Relaxed structures from a DFT study of these cases:
- a 2-atom Pd cluster on hydroxylated α-Al2O3(0001), with 15.3 bridging OH per nm²
- a single Pd adatom on hydroxylated α-Al2O3(0001), with 15.3 bridging OH per nm²
- a 3-atom Pd cluster on hydroxylated α-Al2O3(0001), with 15.3 bridging OH per nm²
- a 4-atom Pd cluster on hydroxylated α-Al2O3(0001), with 15.3 bridging OH per nm²
- a 5-atom Pd cluster on hydroxylated α-Al2O3(0001), with 15.3 bridging OH per nm²
- a 6-atom Pd cluster on hydroxylated α-Al2O3(0001), with 15.3 bridging OH per nm²

They can include metastable forms and reference structures, such as a clean host or a free molecule. Learned potentials proposed many of the starting structures, and made any amorphous part.

A slab (Al49H21O84Pd4, net moment 2 μB), relaxed in r2SCAN+rVV10 with the first 35 atoms held:
158
Lattice="12.5758 0 0 -6.2879 10.891 0 0 0 26" pbc="T T F"
Al 0.001 0 2
Al 8.085 1.556 2
Al 3.594 3.112 2
Al -0.897 4.668 2
Al 7.187 6.224 2
Al 2.696 7.78 2
Al -1.796 9.336 2
O 11.002 0.59 2.137
O 1.299 1.069 2.137
O 3.871 1.453 2.137
O 6.511 2.146 2.137
O 9.383 2.625 2.137
O -0.621 3.009 2.137
O 2.019 3.702 2.137
O 4.892 4.181 2.137
O 7.464 4.565 2.137
O -2.472 5.258 2.137
O 0.401 5.737 2.137
O 2.972 6.121 2.137
O 5.612 6.814 2.137
O -4.091 7.293 2.137
O -1.519 7.677 2.137
O 1.121 8.369 2.137
O 3.994 8.848 2.137
O 6.565 9.233 2.137
O -3.37 9.925 2.137
O -0.498 10.404 2.137
O 2.074 10.788 2.137
Al 5.39 1.038 3.002
Al 0.899 2.594 3.002
Al 8.984 4.149 3.002
Al 4.492 5.705 3.002
Al 0.001 7.261 3.002
Al -4.49 8.817 3.002
Al 3.594 10.373 3.002
Al 2.695 0.519 3.28
Al 10.78 2.075 3.28
Al 6.29 3.632 3.278
Al 1.796 5.187 3.278
Al -2.694 6.742 3.282
Al 5.391 8.298 3.281
Al 0.899 9.853 3.279
O 4.276 0.062 4.278
O 6.787 0.557 4.276
O 9.601 0.933 4.279
O -0.216 1.622 4.282
O 2.292 2.116 4.273
O 5.107 2.487 4.273
O 7.872 3.179 4.279
O 10.381 3.67 4.281
O 0.612 4.044 4.278
O 3.373 4.736 4.271
O 5.893 5.228 4.277
O 8.699 5.6 4.284
O -1.116 6.29 4.283
O 1.397 6.782 4.278
O 4.209 7.156 4.28
O 6.972 7.846 4.284
O -3.093 8.339 4.285
O -0.282 8.71 4.28
O 2.481 9.4 4.279
O 4.993 9.893 4.28
O -4.771 10.267 4.284
Al 8.087 1.553 5.142
Al 3.591 3.113 5.136
Al -0.898 4.667 5.154
Al 7.187 6.224 5.157
Al 2.695 7.778 5.152
Al -1.792 9.335 5.151
Al -6.285 10.889 5.153
Al 5.388 1.039 5.604
Al 0.891 2.596 5.61
Al 8.983 4.148 5.614
Al 4.487 5.712 5.606
Al -0.002 7.259 5.612
Al -4.489 8.815 5.619
Al 3.597 10.37 5.613
O 3.849 1.663 6.434
O 6.713 2.044 6.446
O 4.69 4.078 6.431
O 8.361 0.117 6.452
O 11.191 0.476 6.468
O 1.11 0.965 6.466
O 9.197 2.521 6.48
O -0.626 3.232 6.466
O 2.196 3.596 6.46
O 7.464 4.776 6.476
O -2.289 5.144 6.472
O 0.212 5.63 6.467
O 2.97 6.342 6.464
O 5.801 6.698 6.467
O 8.3 7.182 6.474
O -1.523 7.899 6.467
O 1.308 8.254 6.463
O 3.813 8.739 6.465
O 6.57 9.455 6.47
O -3.182 9.817 6.487
O -0.686 10.295 6.463
Al 2.684 0.527 7.387
Al 10.788 2.069 7.398
Al 6.264 3.631 7.358
Al 1.795 5.187 7.393
Al -2.695 6.736 7.399
Al 5.397 8.292 7.395
Al 0.908 9.841 7.391
Al 12.561 0.014 7.727
Al 8.079 1.558 7.703
Al 3.556 3.132 7.695
Al -0.922 4.684 7.728
Al 7.163 6.229 7.74
Al 2.681 7.796 7.723
Al -1.808 9.341 7.723
H 4.887 0.634 8.442
O 5.112 2.643 8.44
O 6.922 0.444 8.536
O 4.145 0.022 8.635
O 9.61 1.087 8.56
O -0.417 1.538 8.629
O 2.456 1.999 8.603
O -2.047 3.549 8.617
O 0.621 4.211 8.57
O 3.178 4.643 8.635
O 6.024 5.089 8.58
H 3.938 5.252 8.642
O 8.707 5.759 8.578
O -1.321 6.207 8.63
O 1.552 6.663 8.609
O 4.218 7.321 8.572
O 6.765 7.755 8.635
O -2.935 8.231 8.626
O -0.271 8.875 8.572
O 2.269 9.312 8.621
O 5.154 9.773 8.615
O -4.751 10.453 8.588
H 0.336 2.154 8.656
O 7.664 3.057 8.696
H 8.408 3.69 8.723
H -0.567 6.819 8.653
H 7.522 8.363 8.671
H 3.007 9.943 8.666
H 5.231 2.717 9.415
H 1.936 6.389 9.444
H 5.542 9.493 9.448
H 7.059 0.303 9.481
H 9.77 1.282 9.483
H 2.843 1.802 9.471
H -1.664 3.267 9.451
H 0.784 4.458 9.48
H 6.226 4.8 9.477
H 8.858 5.998 9.492
H 4.378 7.583 9.478
H -2.549 7.937 9.454
H -0.07 9.105 9.48
H -4.627 10.774 9.482
Pd 4.754 0.704 10.779
Pd 6.876 2.492 10.768
Pd 4.401 3.256 11.39
Pd 5.715 1.724 12.873

A slab (Al49H21O84Pd4, net moment 2 μB), relaxed in r2SCAN+rVV10 with the first 35 atoms held:
158
Lattice="12.5758 0 0 -6.2879 10.891 0 0 0 26" pbc="T T F"
Al 0.001 0 2
Al 8.085 1.556 2
Al 3.594 3.112 2
Al -0.897 4.668 2
Al 7.187 6.224 2
Al 2.696 7.78 2
Al -1.796 9.336 2
O 11.002 0.59 2.137
O 1.299 1.069 2.137
O 3.871 1.453 2.137
O 6.511 2.146 2.137
O 9.383 2.625 2.137
O -0.621 3.009 2.137
O 2.019 3.702 2.137
O 4.892 4.181 2.137
O 7.464 4.565 2.137
O -2.472 5.258 2.137
O 0.401 5.737 2.137
O 2.972 6.121 2.137
O 5.612 6.814 2.137
O -4.091 7.293 2.137
O -1.519 7.677 2.137
O 1.121 8.369 2.137
O 3.994 8.848 2.137
O 6.565 9.233 2.137
O -3.37 9.925 2.137
O -0.498 10.404 2.137
O 2.074 10.788 2.137
Al 5.39 1.038 3.002
Al 0.899 2.594 3.002
Al 8.984 4.149 3.002
Al 4.492 5.705 3.002
Al 0.001 7.261 3.002
Al -4.49 8.817 3.002
Al 3.594 10.373 3.002
Al 2.695 0.52 3.28
Al 10.779 2.075 3.283
Al 6.289 3.63 3.283
Al 1.798 5.186 3.283
Al -2.694 6.74 3.277
Al 5.39 8.299 3.28
Al 0.9 9.855 3.279
O 4.282 0.07 4.271
O 6.79 0.56 4.28
O 9.597 0.933 4.281
O -0.217 1.623 4.283
O 2.299 2.114 4.284
O 5.105 2.489 4.285
O 7.868 3.174 4.282
O 10.382 3.67 4.282
O 0.616 4.046 4.285
O 3.377 4.732 4.285
O 5.888 5.228 4.282
O 8.701 5.595 4.276
O -1.11 6.283 4.277
O 1.4 6.781 4.282
O 4.208 7.155 4.283
O 6.964 7.845 4.271
O -3.094 8.339 4.267
O -0.279 8.715 4.271
O 2.479 9.4 4.282
O 4.99 9.895 4.279
O -4.781 10.269 4.276
Al 7.187 6.225 5.142
Al -1.795 9.336 5.125
Al 12.572 -0.001 5.154
Al 8.086 1.553 5.158
Al 3.594 3.111 5.16
Al -0.896 4.664 5.157
Al 2.699 7.779 5.154
Al 5.39 1.038 5.615
Al 0.894 2.594 5.617
Al 8.977 4.145 5.613
Al 4.489 5.703 5.619
Al 0.007 7.26 5.605
Al -4.494 8.826 5.602
Al 3.589 10.375 5.614
O 8.274 7.173 6.419
O -1.518 7.888 6.422
O -3.169 9.85 6.419
O 8.359 0.119 6.47
O 11.184 0.475 6.473
O 1.105 0.96 6.466
O 3.875 1.665 6.484
O 6.695 2.03 6.474
O 9.197 2.52 6.471
O -0.623 3.238 6.472
O 2.205 3.585 6.476
O 4.706 4.072 6.476
O 7.455 4.781 6.461
O -2.283 5.147 6.473
O 0.208 5.639 6.488
O 2.972 6.342 6.472
O 5.791 6.703 6.486
O 1.31 8.256 6.467
O 3.808 8.744 6.47
O 6.559 9.444 6.464
O -0.68 10.3 6.47
Al -2.718 6.739 7.341
Al 2.683 0.515 7.385
Al 10.779 2.077 7.397
Al 6.29 3.623 7.4
Al 1.802 5.181 7.403
Al 5.381 8.299 7.39
Al 0.907 9.848 7.403
Al 12.55 0.024 7.733
Al 8.06 1.571 7.734
Al 3.577 3.123 7.739
Al -0.921 4.695 7.741
Al 7.171 6.224 7.713
Al 2.677 7.796 7.727
Al -1.8 9.335 7.667
O -3.027 8.242 8.37
O 8.716 5.769 8.546
H 7.568 8.402 8.471
O -0.28 8.852 8.536
O -4.763 10.445 8.533
O 6.927 0.434 8.615
O 9.603 1.1 8.574
O -0.432 1.545 8.627
O 2.447 1.985 8.596
O 5.117 2.651 8.583
O 7.662 3.095 8.631
O -2.048 3.567 8.617
O 0.618 4.219 8.583
O 3.17 4.646 8.638
O 6.049 5.117 8.625
O 1.553 6.668 8.615
H -0.566 6.868 8.626
O 4.227 7.331 8.583
O 2.277 9.316 8.63
O 5.156 9.769 8.619
H 4.838 0.53 8.741
H 0.327 2.152 8.66
H 8.412 3.713 8.666
H 3.924 5.259 8.674
O -1.318 6.245 8.682
O 6.833 7.781 8.652
H 3.023 9.939 8.658
O -2.211 10.809 8.708
H -3.001 8.12 9.353
H 7.284 0.145 9.458
H 9.77 1.339 9.485
H 2.711 1.709 9.476
H 5.28 2.913 9.489
H -1.684 3.288 9.46
H 0.793 4.457 9.493
H 6.452 4.839 9.453
H 8.865 6.086 9.458
H 1.918 6.404 9.462
H 4.352 7.617 9.488
H -0.211 9.007 9.482
H 5.539 9.521 9.465
H -4.528 10.365 9.469
Pd -2.053 7.047 10.819
Pd 7.954 7.944 10.844
Pd -2.587 9.734 10.798
Pd -3.059 8.261 12.787

A slab (Al49H21O84Pd4, net moment 2 μB), relaxed in r2SCAN+rVV10 with the first 35 atoms held:
158
Lattice="12.5758 0 0 -6.2879 10.891 0 0 0 26" pbc="T T F"
Al 0.001 0 2
Al 8.085 1.556 2
Al 3.594 3.112 2
Al -0.897 4.668 2
Al 7.187 6.224 2
Al 2.696 7.78 2
Al -1.796 9.336 2
O 11.002 0.59 2.137
O 1.299 1.069 2.137
O 3.871 1.453 2.137
O 6.511 2.146 2.137
O 9.383 2.625 2.137
O -0.621 3.009 2.137
O 2.019 3.702 2.137
O 4.892 4.181 2.137
O 7.464 4.565 2.137
O -2.472 5.258 2.137
O 0.401 5.737 2.137
O 2.972 6.121 2.137
O 5.612 6.814 2.137
O -4.091 7.293 2.137
O -1.519 7.677 2.137
O 1.121 8.369 2.137
O 3.994 8.848 2.137
O 6.565 9.233 2.137
O -3.37 9.925 2.137
O -0.498 10.404 2.137
O 2.074 10.788 2.137
Al 5.39 1.038 3.002
Al 0.899 2.594 3.002
Al 8.984 4.149 3.002
Al 4.492 5.705 3.002
Al 0.001 7.261 3.002
Al -4.49 8.817 3.002
Al 3.594 10.373 3.002
Al 2.695 0.519 3.281
Al 10.78 2.074 3.28
Al 6.289 3.631 3.282
Al 1.799 5.188 3.277
Al -2.695 6.743 3.278
Al 5.39 8.298 3.284
Al 0.9 9.854 3.282
O 4.276 0.065 4.283
O 6.79 0.558 4.28
O 9.601 0.932 4.283
O -0.214 1.614 4.276
O 2.297 2.111 4.275
O 5.107 2.489 4.282
O 7.866 3.177 4.282
O 10.375 3.676 4.27
O 0.617 4.043 4.268
O 3.384 4.733 4.277
O 5.891 5.226 4.283
O 8.696 5.602 4.281
O -1.12 6.292 4.266
O 1.402 6.785 4.275
O 4.209 7.156 4.283
O 6.97 7.845 4.284
O -3.092 8.338 4.282
O -0.286 8.711 4.282
O 2.481 9.401 4.282
O 4.993 9.895 4.286
O -4.774 10.266 4.284
Al 3.595 3.108 5.147
Al -0.899 4.669 5.123
Al 8.087 1.554 5.155
Al 7.187 6.223 5.156
Al 2.697 7.78 5.157
Al -1.798 9.335 5.156
Al -6.284 10.89 5.157
Al 5.39 1.035 5.618
Al 0.897 2.592 5.605
Al 8.975 4.152 5.611
Al 4.495 5.703 5.614
Al -0.004 7.27 5.603
Al -4.495 8.817 5.616
Al 3.594 10.37 5.619
O -0.655 3.214 6.411
O 2.231 3.597 6.432
O 0.194 5.635 6.419
O 8.367 0.119 6.472
O 11.188 0.479 6.49
O 1.109 0.964 6.474
O 3.87 1.671 6.467
O 6.696 2.03 6.473
O 9.191 2.52 6.463
O 4.707 4.081 6.488
O 7.462 4.789 6.471
O -2.294 5.162 6.465
O 2.974 6.332 6.469
O 5.797 6.699 6.475
O 8.297 7.189 6.473
O -1.518 7.887 6.479
O 1.31 8.255 6.463
O 3.808 8.737 6.475
O 6.563 9.455 6.473
O -3.183 9.805 6.474
O -0.68 10.291 6.469
Al 1.778 5.185 7.338
Al 2.704 0.507 7.405
Al 10.768 2.079 7.387
Al 6.296 3.626 7.403
Al -2.703 6.742 7.395
Al 5.387 8.292 7.401
Al 0.908 9.847 7.395
Al 12.559 0.01 7.733
Al 8.067 1.569 7.729
Al 3.584 3.12 7.717
Al -0.928 4.669 7.668
Al 7.163 6.24 7.732
Al 2.669 7.781 7.74
Al -1.805 9.352 7.731
O 0.638 4.151 8.361
H 0.395 2.176 8.478
O 6.947 0.436 8.614
O 9.619 1.116 8.587
O -0.363 1.577 8.649
O 2.428 2.006 8.559
O 5.117 2.648 8.571
O 7.669 3.093 8.631
O -2.053 3.563 8.572
O 6.045 5.106 8.624
O 8.715 5.774 8.577
O 1.515 6.641 8.552
H -0.507 6.794 8.625
O 4.212 7.309 8.577
O 6.762 7.763 8.634
O -2.92 8.205 8.618
O -0.267 8.871 8.573
O 2.273 9.306 8.636
O 5.143 9.784 8.625
O -4.765 10.429 8.579
O -2.222 10.865 8.631
H 4.802 0.606 8.678
H 8.428 3.701 8.653
O 3.156 4.617 8.708
H 3.893 5.257 8.736
O -1.258 6.17 8.693
H 7.509 8.384 8.658
H 3.032 9.913 8.674
H 0.766 4.19 9.341
H 7.327 0.159 9.451
H 9.754 1.433 9.482
H 2.563 1.886 9.503
H 5.273 2.862 9.49
H -1.696 3.404 9.468
H 6.433 4.822 9.455
H 8.858 6.022 9.491
H 1.651 6.349 9.467
H 4.359 7.541 9.494
H -2.545 7.948 9.464
H -0.092 9.11 9.482
H 5.519 9.494 9.46
H -4.572 10.665 9.487
Pd 0.023 2.595 10.822
Pd 2.124 4.366 10.818
Pd -0.463 5.241 10.832
Pd 0.587 4.058 12.791

A slab (Al49H21O84Pd4, net moment 2 μB), relaxed in r2SCAN+rVV10 with the first 35 atoms held:
158
Lattice="12.5758 0 0 -6.2879 10.891 0 0 0 26" pbc="T T F"
Al 0.001 0 2
Al 8.085 1.556 2
Al 3.594 3.112 2
Al -0.897 4.668 2
Al 7.187 6.224 2
Al 2.696 7.78 2
Al -1.796 9.336 2
O 11.002 0.59 2.137
O 1.299 1.069 2.137
O 3.871 1.453 2.137
O 6.511 2.146 2.137
O 9.383 2.625 2.137
O -0.621 3.009 2.137
O 2.019 3.702 2.137
O 4.892 4.181 2.137
O 7.464 4.565 2.137
O -2.472 5.258 2.137
O 0.401 5.737 2.137
O 2.972 6.121 2.137
O 5.612 6.814 2.137
O -4.091 7.293 2.137
O -1.519 7.677 2.137
O 1.121 8.369 2.137
O 3.994 8.848 2.137
O 6.565 9.233 2.137
O -3.37 9.925 2.137
O -0.498 10.404 2.137
O 2.074 10.788 2.137
Al 5.39 1.038 3.002
Al 0.899 2.594 3.002
Al 8.984 4.149 3.002
Al 4.492 5.705 3.002
Al 0.001 7.261 3.002
Al -4.49 8.817 3.002
Al 3.594 10.373 3.002
Al 2.696 0.518 3.282
Al 10.78 2.075 3.284
Al 6.29 3.629 3.28
Al 1.795 5.186 3.279
Al -2.693 6.743 3.281
Al 5.393 8.299 3.277
Al 0.898 9.856 3.284
O 4.276 0.068 4.284
O 6.793 0.561 4.288
O 9.598 0.933 4.291
O -0.217 1.618 4.282
O 2.295 2.114 4.275
O 5.109 2.485 4.28
O 7.872 3.172 4.287
O 10.381 3.667 4.284
O 0.61 4.046 4.279
O 3.373 4.733 4.271
O 5.892 5.221 4.263
O 8.701 5.598 4.275
O -1.117 6.293 4.282
O 1.393 6.79 4.279
O 4.204 7.157 4.269
O 6.98 7.847 4.269
O -3.086 8.34 4.282
O -0.283 8.715 4.288
O 2.477 9.404 4.279
O 4.994 9.893 4.279
O -4.772 10.266 4.282
Al 3.59 3.11 5.145
Al 7.188 6.22 5.132
Al 2.695 7.783 5.136
Al 8.087 1.556 5.173
Al -0.9 4.671 5.159
Al -1.796 9.342 5.163
Al -6.285 10.889 5.157
Al 5.391 1.047 5.62
Al 0.891 2.587 5.611
Al 8.987 4.142 5.617
Al 4.488 5.703 5.597
Al -0.004 7.271 5.614
Al -4.479 8.813 5.609
Al 3.597 10.376 5.61
O 4.694 4.066 6.428
O 2.946 6.341 6.431
O 5.816 6.709 6.397
O 8.374 0.107 6.489
O 11.193 0.458 6.479
O 1.114 0.954 6.466
O 3.864 1.686 6.465
O 6.708 2.034 6.495
O 9.193 2.516 6.503
O -0.621 3.221 6.466
O 2.191 3.589 6.46
O 7.463 4.771 6.455
O -2.285 5.139 6.467
O 0.2 5.64 6.467
O 8.313 7.183 6.465
O -1.513 7.902 6.487
O 1.309 8.274 6.491
O 3.805 8.739 6.455
O 6.568 9.437 6.465
O -3.178 9.808 6.479
O -0.676 10.307 6.469
Al 5.399 8.265 7.35
Al 2.703 0.533 7.386
Al 10.808 2.064 7.417
Al 6.264 3.63 7.378
Al 1.776 5.191 7.367
Al -2.682 6.736 7.393
Al 0.903 9.882 7.4
Al 3.575 3.154 7.714
Al -0.915 4.649 7.742
Al 7.171 6.217 7.69
Al 2.698 7.758 7.693
Al -1.77 9.365 7.743
Al 6.294 10.852 7.732
Al 8.103 1.571 7.771
O 5.988 5.129 8.463
O 4.251 7.267 8.458
O 4.077 0.017 8.596
O 6.973 0.452 8.603
O 9.636 1.221 8.638
O -0.409 1.482 8.624
O 2.389 2.078 8.605
O 5.101 2.671 8.568
O -2.041 3.549 8.596
H 8.433 3.752 8.634
O 0.638 4.356 8.617
O 3.164 4.698 8.569
H 3.906 5.325 8.57
O 8.708 5.78 8.554
O -1.349 6.18 8.635
O 1.485 6.734 8.597
O 6.752 7.73 8.602
H 7.574 8.232 8.63
O -2.951 8.27 8.639
O -0.223 9.008 8.641
H 3.227 9.744 8.603
O 5.109 9.758 8.604
O -4.738 10.554 8.62
H 4.818 0.642 8.662
H 0.442 1.935 8.687
O 7.674 3.135 8.694
H -0.496 6.623 8.702
O 2.387 9.263 8.715
H 0.174 8.156 8.848
H 1.042 3.55 8.947
H -4.295 9.79 8.995
H 9.993 0.488 9.136
H 2.677 1.71 9.447
H 5.889 5.106 9.44
H 1.772 6.358 9.441
H 4.482 7.247 9.415
H 7.138 0.144 9.496
H 5.257 2.967 9.483
H -1.804 3.24 9.472
H 8.827 5.931 9.493
H -2.584 7.986 9.482
H 5.394 9.425 9.465
Pd 6.975 3.717 10.766
Pd 2.968 8.299 10.805
Pd 4.784 4.839 11.361
Pd 5.153 7.281 11.504

A slab (Al49H21O84Pd4, net moment 2 μB), relaxed in PBEsol with the first 35 atoms held:
158
Lattice="12.5758 0 0 -6.2879 10.891 0 0 0 26" pbc="T T F"
Al 0.001 0 2
Al 8.085 1.556 2
Al 3.594 3.112 2
Al -0.897 4.668 2
Al 7.187 6.224 2
Al 2.696 7.78 2
Al -1.796 9.336 2
O 11.002 0.59 2.137
O 1.299 1.069 2.137
O 3.871 1.453 2.137
O 6.511 2.146 2.137
O 9.383 2.625 2.137
O -0.621 3.009 2.137
O 2.019 3.702 2.137
O 4.892 4.181 2.137
O 7.464 4.565 2.137
O -2.472 5.258 2.137
O 0.401 5.737 2.137
O 2.972 6.121 2.137
O 5.612 6.814 2.137
O -4.091 7.293 2.137
O -1.519 7.677 2.137
O 1.121 8.369 2.137
O 3.994 8.848 2.137
O 6.565 9.233 2.137
O -3.37 9.925 2.137
O -0.498 10.404 2.137
O 2.074 10.788 2.137
Al 5.39 1.038 3.002
Al 0.899 2.594 3.002
Al 8.984 4.149 3.002
Al 4.492 5.705 3.002
Al 0.001 7.261 3.002
Al -4.49 8.817 3.002
Al 3.594 10.373 3.002
Al 2.696 0.518 3.295
Al 10.78 2.075 3.295
Al 6.292 3.627 3.289
Al 1.795 5.188 3.291
Al -2.692 6.743 3.291
Al 5.391 8.299 3.291
Al 0.898 9.856 3.296
O 4.271 0.069 4.293
O 6.791 0.558 4.29
O 9.607 0.931 4.295
O -0.216 1.622 4.291
O 2.294 2.116 4.289
O 5.112 2.484 4.285
O 7.875 3.171 4.287
O 10.385 3.667 4.292
O 0.616 4.046 4.293
O 3.369 4.737 4.281
O 5.886 5.224 4.274
O 8.708 5.604 4.279
O -1.116 6.293 4.292
O 1.394 6.783 4.288
O 4.202 7.156 4.287
O 6.977 7.848 4.282
O -3.092 8.336 4.294
O -0.285 8.712 4.293
O 2.478 9.405 4.29
O 4.996 9.887 4.295
O -4.774 10.264 4.298
Al 7.191 6.217 5.132
Al 0 0.003 5.17
Al 8.092 1.551 5.184
Al 3.595 3.113 5.152
Al -0.897 4.671 5.177
Al 2.685 7.783 5.162
Al -1.797 9.34 5.176
Al 5.393 1.038 5.628
Al 0.898 2.593 5.625
Al 8.998 4.137 5.622
Al 4.487 5.71 5.609
Al -0.011 7.271 5.626
Al -4.484 8.81 5.627
Al 3.596 10.374 5.627
O 4.686 4.058 6.427
O 7.466 4.768 6.432
O 5.814 6.729 6.432
O 8.374 0.121 6.486
O 11.202 0.455 6.5
O 1.118 0.954 6.479
O 3.86 1.687 6.477
O 6.714 2.028 6.492
O 9.2 2.522 6.516
O -0.611 3.225 6.49
O 2.197 3.601 6.505
O -2.28 5.137 6.489
O 0.202 5.64 6.489
O 2.953 6.336 6.481
O 8.304 7.182 6.501
O -1.526 7.9 6.508
O 1.3 8.259 6.493
O 3.804 8.732 6.484
O 6.571 9.417 6.518
O -3.183 9.807 6.497
O -0.676 10.3 6.478
Al 2.705 0.533 7.404
Al 10.816 2.069 7.44
Al 6.275 3.6 7.366
Al 1.772 5.206 7.4
Al -2.68 6.727 7.422
Al 5.372 8.271 7.399
Al 0.915 9.888 7.429
Al 3.589 3.143 7.738
Al 7.171 6.186 7.681
Al 2.67 7.785 7.748
Al 8.116 1.573 7.803
Al -0.9 4.651 7.779
Al -1.774 9.369 7.767
Al -6.266 10.853 7.758
O 5.92 5.114 8.371
H 4.027 5.313 8.45
O 4.079 0.036 8.614
O 6.948 0.475 8.622
O 2.367 2.098 8.645
O 5.112 2.641 8.58
O -2.035 3.548 8.628
H 8.44 3.774 8.648
O 8.704 5.744 8.561
O 1.456 6.732 8.635
O 4.222 7.337 8.559
O 5.105 9.774 8.649
H 4.841 0.662 8.673
O 9.661 1.217 8.676
O -0.388 1.486 8.654
H 0.491 1.915 8.719
O 7.673 3.147 8.711
O 0.673 4.35 8.664
O 3.251 4.725 8.666
O -1.342 6.195 8.667
H -0.478 6.657 8.689
O -2.998 8.278 8.675
O -0.246 9.012 8.672
O 2.287 9.306 8.653
H 3.157 9.754 8.659
O -4.722 10.546 8.66
O 6.756 7.657 8.77
H 7.633 8.105 8.81
H 1.075 3.487 8.884
H 0.193 8.176 8.916
H -4.256 9.716 8.883
H 10.062 0.393 8.996
H 5.985 4.98 9.377
H 7.163 0.112 9.496
H 2.676 1.687 9.474
H 5.27 3.006 9.495
H -1.796 3.202 9.502
H 8.74 5.834 9.53
H 1.735 6.345 9.484
H 4.493 7.088 9.477
H -2.61 7.983 9.519
H 5.414 9.463 9.517
Pd 6.898 3.918 10.8
Pd 4.336 4.838 10.811
Pd 6.359 6.587 10.799
Pd 5.878 5.107 12.763

A slab (Al49H21O84Pd4, net moment 2 μB), relaxed in rev-vdW-DF2 with the first 35 atoms held:
158
Lattice="12.5758 0 0 -6.2879 10.891 0 0 0 26" pbc="T T F"
Al 0.001 0 2
Al 8.085 1.556 2
Al 3.594 3.112 2
Al -0.897 4.668 2
Al 7.187 6.224 2
Al 2.696 7.78 2
Al -1.796 9.336 2
O 11.002 0.59 2.137
O 1.299 1.069 2.137
O 3.871 1.453 2.137
O 6.511 2.146 2.137
O 9.383 2.625 2.137
O -0.621 3.009 2.137
O 2.019 3.702 2.137
O 4.892 4.181 2.137
O 7.464 4.565 2.137
O -2.472 5.258 2.137
O 0.401 5.737 2.137
O 2.972 6.121 2.137
O 5.612 6.814 2.137
O -4.091 7.293 2.137
O -1.519 7.677 2.137
O 1.121 8.369 2.137
O 3.994 8.848 2.137
O 6.565 9.233 2.137
O -3.37 9.925 2.137
O -0.498 10.404 2.137
O 2.074 10.788 2.137
Al 5.39 1.038 3.002
Al 0.899 2.594 3.002
Al 8.984 4.149 3.002
Al 4.492 5.705 3.002
Al 0.001 7.261 3.002
Al -4.49 8.817 3.002
Al 3.594 10.373 3.002
Al 2.696 0.519 3.302
Al 10.78 2.075 3.304
Al 6.29 3.629 3.299
Al 1.795 5.186 3.299
Al -2.693 6.743 3.301
Al 5.393 8.298 3.297
Al 0.898 9.857 3.304
O 4.274 0.069 4.303
O 6.794 0.559 4.308
O 9.601 0.934 4.31
O -0.219 1.619 4.301
O 2.296 2.111 4.294
O 5.111 2.486 4.299
O 7.87 3.172 4.305
O 10.382 3.665 4.303
O 0.612 4.048 4.298
O 3.371 4.733 4.291
O 5.892 5.22 4.282
O 8.704 5.6 4.294
O -1.118 6.294 4.302
O 1.393 6.788 4.299
O 4.207 7.159 4.288
O 6.977 7.847 4.29
O -3.085 8.337 4.302
O -0.282 8.716 4.308
O 2.475 9.405 4.299
O 4.995 9.89 4.299
O -4.771 10.267 4.302
Al 8.089 1.556 5.2
Al 3.589 3.11 5.173
Al -0.899 4.671 5.188
Al 7.188 6.219 5.159
Al 2.696 7.782 5.162
Al -1.797 9.342 5.19
Al -6.284 10.889 5.184
Al 5.391 1.049 5.647
Al 0.891 2.587 5.639
Al 8.988 4.142 5.645
Al 4.487 5.701 5.624
Al -0.004 7.271 5.644
Al -4.48 8.812 5.639
Al 3.6 10.375 5.638
O 5.813 6.705 6.439
O 8.378 0.105 6.53
O 11.193 0.459 6.52
O 1.117 0.953 6.502
O 3.863 1.686 6.504
O 6.711 2.032 6.535
O 9.197 2.516 6.539
O -0.622 3.221 6.504
O 2.19 3.59 6.499
O 4.698 4.065 6.467
O 7.462 4.768 6.492
O -2.286 5.141 6.506
O 0.201 5.641 6.506
O 2.944 6.341 6.468
O 8.313 7.181 6.505
O -1.515 7.902 6.529
O 1.309 8.279 6.533
O 3.807 8.739 6.496
O 6.566 9.434 6.506
O -3.18 9.809 6.519
O -0.674 10.308 6.504
Al 2.704 0.534 7.434
Al 6.266 3.626 7.424
Al 1.776 5.189 7.416
Al -2.683 6.735 7.441
Al 5.398 8.26 7.401
Al 0.9 9.887 7.442
Al 10.812 2.065 7.465
Al 7.165 6.212 7.743
Al 2.696 7.755 7.744
Al 8.112 1.567 7.825
Al 3.577 3.158 7.771
Al -0.915 4.649 7.797
Al -1.768 9.368 7.798
Al 6.297 10.851 7.784
O 5.972 5.125 8.526
O 4.25 7.256 8.52
O 5.107 2.652 8.623
O 3.169 4.708 8.626
H 3.925 5.34 8.628
O 8.707 5.768 8.61
O 1.461 6.74 8.65
O 4.085 0.026 8.655
O 6.968 0.453 8.663
H 4.831 0.663 8.72
O 9.646 1.221 8.709
O -0.398 1.489 8.681
H 0.469 1.936 8.742
O 2.376 2.085 8.668
O 10.522 3.55 8.654
H 8.46 3.764 8.695
O 0.64 4.352 8.68
O -1.353 6.183 8.702
O 6.753 7.733 8.664
H 7.592 8.226 8.697
O -2.966 8.278 8.703
O -0.215 9.003 8.702
H 3.284 9.705 8.691
O 5.093 9.765 8.67
O -4.734 10.549 8.684
O 7.688 3.141 8.755
H -0.487 6.621 8.79
O 2.406 9.262 8.796
H 0.186 8.131 8.875
H 1.052 3.537 9.009
H -4.281 9.765 9.034
H 10.014 0.433 9.131
H 2.669 1.707 9.516
H 5.277 2.944 9.549
H -1.813 3.228 9.536
H 5.965 5.057 9.518
H 1.757 6.37 9.506
H 4.449 7.284 9.496
H 5.394 9.432 9.538
H 7.159 0.13 9.556
H 8.828 5.919 9.559
H -2.594 7.99 9.555
Pd 7.029 3.66 10.849
Pd 2.811 8.392 10.894
Pd 4.893 4.897 11.529
Pd 5.017 7.381 11.601
